Relaxed surfaces of Bi5Fe2O12 (C2/m)

Miller indices refer to the conventional cell with roughly a = 12.6 Å, b = 6.1 Å, c = 7.2 Å, beta = 107.0°. A slab's termination, or an adsorbate's site, needn't be the most stable one. Unless it was free, the lattice is the bulk crystal's, which may come from another functional.

A (11-1) slab (30 Bi, 12 Fe and 72 O atoms), relaxed in r2SCAN:
114
Lattice="8.6535 0 0 -4.0022 13.2374 0 0 0 26.7006" pbc="T T F"
Bi 3.535 0.985 7.192
Bi 1.533 7.604 7.193
O 2.604 2.96 7.449
O 5.189 2.981 7.362
O 0.603 9.579 7.448
O 3.188 9.6 7.362
O 5.17 5.646 7.563
O -0.286 6.521 7.601
O 3.169 12.265 7.563
O -2.286 13.139 7.602
Fe 4.01 4.295 7.7
Fe 2.009 10.913 7.7
Bi 0.582 3.94 7.948
Bi -1.419 10.559 7.948
O 2.568 5.466 7.974
O 0.567 12.084 7.974
O -0.508 1.995 8.287
O -2.509 8.614 8.287
Bi 6.642 6.606 8.848
Bi 4.641 13.224 8.848
O 3.986 1.171 9.248
O 1.985 7.79 9.249
Bi 6.107 2.655 9.34
Bi 4.106 9.274 9.34
O -1.378 4.597 9.388
O -3.379 11.216 9.388
O 4.071 3.878 9.654
O 2.069 10.497 9.654
O 1.399 3.824 9.921
O -0.602 10.443 9.921
Fe 2.753 2.415 10.102
Fe 0.752 9.034 10.102
O 7.014 0.21 10.215
Bi 2.849 5.709 10.23
O 5.013 6.828 10.215
Bi 0.848 12.328 10.23
O 1.363 0.92 10.354
O -0.638 7.539 10.354
Bi -0.477 4.058 11.816
Bi -2.478 10.676 11.816
O 3.141 2.22 11.924
O 1.02 5.962 11.945
O 1.14 8.839 11.924
O -0.981 12.581 11.944
O 6.142 2.935 12.013
O 4.141 9.554 12.013
Fe 1.765 0.736 12.18
Fe -0.236 7.355 12.181
Bi 7.088 0.487 12.619
O -1.687 5.815 12.591
Bi 5.087 7.106 12.619
O -3.688 12.434 12.591
O 0.404 1.987 12.687
O 3.914 5.116 12.67
O -1.597 8.605 12.687
O 1.913 11.735 12.67
Bi 4.5 3.155 13.35
Bi 2.499 9.773 13.35
O 5.087 1.193 14.031
O -0.057 4.323 14.014
O 3.086 7.812 14.03
O -2.058 10.941 14.014
O 2.034 0.494 14.11
Bi 1.913 5.822 14.082
O 0.033 7.113 14.11
Bi -0.088 12.441 14.082
Fe -1.417 5.573 14.52
Fe -3.418 12.192 14.52
O 2.859 3.374 14.688
O 0.858 9.993 14.688
O 7.981 0.347 14.756
O 5.86 4.089 14.777
O 5.98 6.966 14.756
O 3.859 10.708 14.776
Bi 0.824 2.252 14.885
Bi -1.177 8.87 14.885
O -1.015 5.389 16.347
O -3.016 12.007 16.347
Bi 6.152 0.6 16.47
O 1.987 6.1 16.486
Bi 4.151 7.219 16.47
O -0.014 12.718 16.485
Fe 6.248 3.894 16.599
Fe 4.247 10.513 16.598
O 7.602 2.485 16.78
O 5.601 9.104 16.78
O 4.93 2.431 17.047
O 2.929 9.05 17.047
O 1.726 1.712 17.313
O -0.275 8.331 17.313
Bi 2.894 3.654 17.361
Bi 0.893 10.273 17.361
O 5.015 5.138 17.452
O 3.014 11.757 17.452
Bi 0.358 6.322 17.852
Bi -1.643 12.941 17.852
O 0.855 4.314 18.414
O -1.146 10.933 18.413
O 6.433 0.844 18.727
O 4.432 7.462 18.727
Bi -0.235 2.369 18.752
Bi -2.236 8.987 18.752
Fe 4.991 2.015 19.001
Fe 2.99 8.633 19.001
O 3.831 0.663 19.137
O -1.369 6.408 19.099
O 1.83 7.282 19.137
O -3.369 13.026 19.099
O 3.812 3.328 19.338
O 6.397 3.349 19.252
O 1.811 9.947 19.338
O 4.396 9.967 19.253
Bi 5.466 5.325 19.508
Bi 3.465 11.943 19.508

A (100) slab (20 Bi, 8 Fe and 48 O atoms), relaxed in r2SCAN:
76
Lattice="6.1027 0 0 0 14.2574 0 0 0 24.9148" pbc="T T F"
Bi 0 3.545 7.425
Bi 0 7.005 7.444
Bi 0 10.674 7.425
Bi 0 14.134 7.444
O 1.394 1.715 7.648
O 4.708 1.715 7.648
O 1.394 8.844 7.648
O 4.708 8.844 7.648
O 1.465 5.275 8.013
O 4.637 5.275 8.013
O 1.465 12.403 8.013
O 4.637 12.403 8.013
Bi 3.051 5.263 9.439
Bi 3.051 12.391 9.439
O 3.051 0.327 9.498
O 0 0.396 9.486
Fe 1.643 1.697 9.47
Fe 4.46 1.697 9.47
O 0 3.077 9.474
O 3.051 3.057 9.491
O 0 7.525 9.486
O 3.051 7.456 9.498
Fe 1.643 8.826 9.47
Fe 4.46 8.826 9.47
O 0 10.205 9.474
O 3.051 10.186 9.491
O 1.665 5.254 11.095
O 4.438 5.254 11.095
O 1.665 12.382 11.095
O 4.438 12.382 11.095
O 1.407 1.724 11.356
O 4.696 1.724 11.356
O 1.407 8.853 11.356
O 4.696 8.853 11.356
Bi 0 3.664 11.656
Bi 0 10.792 11.656
Bi 0 0.03 11.828
Bi 0 7.159 11.828
Bi 3.051 5.433 13.087
Bi 3.051 12.561 13.087
Bi 3.051 1.799 13.259
Bi 3.051 8.928 13.259
O 1.645 3.739 13.559
O 4.458 3.739 13.559
O 1.645 10.868 13.559
O 4.458 10.868 13.559
O 1.387 0.209 13.82
O 4.716 0.209 13.82
O 1.387 7.338 13.82
O 4.716 7.338 13.82
O 0 2.406 15.424
O 3.051 2.387 15.44
Fe 1.408 3.766 15.445
Fe 4.694 3.766 15.445
O 0 5.136 15.417
O 3.051 5.067 15.429
O 0 9.534 15.424
O 3.051 9.515 15.44
Fe 1.408 10.895 15.445
Fe 4.694 10.895 15.445
O 3.051 12.196 15.429
O 0 12.265 15.417
Bi 0 0.2 15.476
Bi 0 7.329 15.476
O 1.586 0.188 16.902
O 4.517 0.188 16.902
O 1.586 7.317 16.902
O 4.517 7.317 16.902
O 1.657 3.748 17.267
O 4.446 3.748 17.267
O 1.657 10.877 17.267
O 4.446 10.877 17.267
Bi 3.051 1.918 17.489
Bi 3.051 5.587 17.47
Bi 3.051 9.047 17.489
Bi 3.051 12.715 17.47

A (111) slab (30 Bi, 12 Fe and 72 O atoms), relaxed in r2SCAN:
114
Lattice="11.0624 0 0 -3.6384 11.6675 0 0 0 26.782" pbc="T T F"
Bi 6.846 4.469 7.336
Bi -0.504 10.302 7.336
O 8.799 2.8 7.51
O 1.449 8.634 7.51
O 5.059 5.433 7.859
O -2.292 11.266 7.859
O 6.321 2.582 8.097
O -1.03 8.416 8.097
O 9.242 0.312 8.424
Fe 7.961 1.55 8.44
O 1.891 6.146 8.424
Fe 0.611 7.383 8.44
O 7.824 4.969 9.148
O 0.474 10.802 9.148
Bi -1.055 3.713 9.24
Bi 2.657 9.547 9.24
O 6.805 0.446 9.394
Bi 4.627 1.756 9.445
O -0.546 6.28 9.394
Bi 8.339 7.589 9.445
O 3.418 3.63 9.52
Bi 3.756 5.744 9.456
O 7.13 9.464 9.52
Bi -3.595 11.577 9.456
O 0.379 1.978 9.651
O 4.091 7.812 9.651
O 8.396 2.592 10.146
O 1.046 8.425 10.147
Fe 6.98 3.996 10.613
Fe -0.371 9.829 10.613
O 5.475 5.285 10.806
O -1.876 11.119 10.806
O 5.899 2.447 11.039
O -1.452 8.281 11.039
Bi 1.793 3.2 11.14
Bi 5.505 9.033 11.14
O 2.494 5.661 11.225
O 6.206 11.494 11.225
O 3.331 1.582 11.423
O 7.043 7.415 11.423
Bi 7.543 0.772 11.471
O -0.607 4.375 11.511
Bi 0.192 6.606 11.471
O 3.105 10.209 11.511
O 7.577 4.638 12.273
O 0.226 10.472 12.273
Fe 2.424 0.206 12.408
Fe 6.136 6.04 12.408
O 0.892 1.669 12.742
O 4.604 7.503 12.742
Bi 4.635 2.466 13.33
O 2.656 3.585 13.276
Bi 8.347 8.299 13.33
O 6.368 9.418 13.276
O 6.098 0.48 13.431
O 8.948 2.213 13.351
Bi 9.379 4.263 13.391
O -1.252 6.313 13.431
O 1.598 8.047 13.351
Bi 2.029 10.097 13.391
Bi 10.412 0.227 13.452
O 5.04 4.942 13.506
Bi 3.061 6.061 13.452
O -2.311 10.775 13.506
O 3.091 1.024 14.04
O 6.803 6.857 14.04
Fe 1.56 2.486 14.374
Fe 5.272 8.32 14.374
O 0.119 3.888 14.509
O 3.831 9.722 14.509
Bi 7.503 1.92 15.31
O 8.303 4.151 15.271
Bi 0.153 7.754 15.311
O 0.953 9.985 15.271
O 0.652 1.111 15.359
O 4.364 6.945 15.359
O 5.202 2.866 15.557
Bi 5.902 5.327 15.642
O -2.148 8.699 15.557
Bi -1.448 11.161 15.642
O 9.148 0.245 15.743
O 1.797 6.079 15.743
O 2.221 3.241 15.976
O 5.933 9.075 15.976
Fe 0.716 4.531 16.169
Fe 4.428 10.364 16.169
O 6.65 0.101 16.635
O -0.7 5.935 16.635
O 3.605 0.714 17.131
O 7.317 6.548 17.131
Bi 10.419 0.937 17.337
Bi 3.94 2.783 17.326
O 4.278 4.896 17.262
Bi 3.069 6.771 17.337
Bi 7.652 8.616 17.326
O -3.072 10.73 17.262
O 8.242 2.247 17.388
O 0.891 8.08 17.388
Bi 8.75 4.813 17.542
Bi 1.4 10.647 17.542
O -0.128 3.558 17.634
O 3.584 9.391 17.634
Fe 7.085 1.143 18.342
Fe -0.265 6.977 18.342
O 5.805 2.38 18.358
O -1.546 8.214 18.358
O 8.726 0.11 18.685
O 1.375 5.944 18.685
O 2.637 3.094 18.923
O 6.349 8.927 18.923
O -1.104 5.726 19.272
O 2.608 11.56 19.272
Bi 0.85 4.058 19.446
Bi 4.562 9.891 19.446
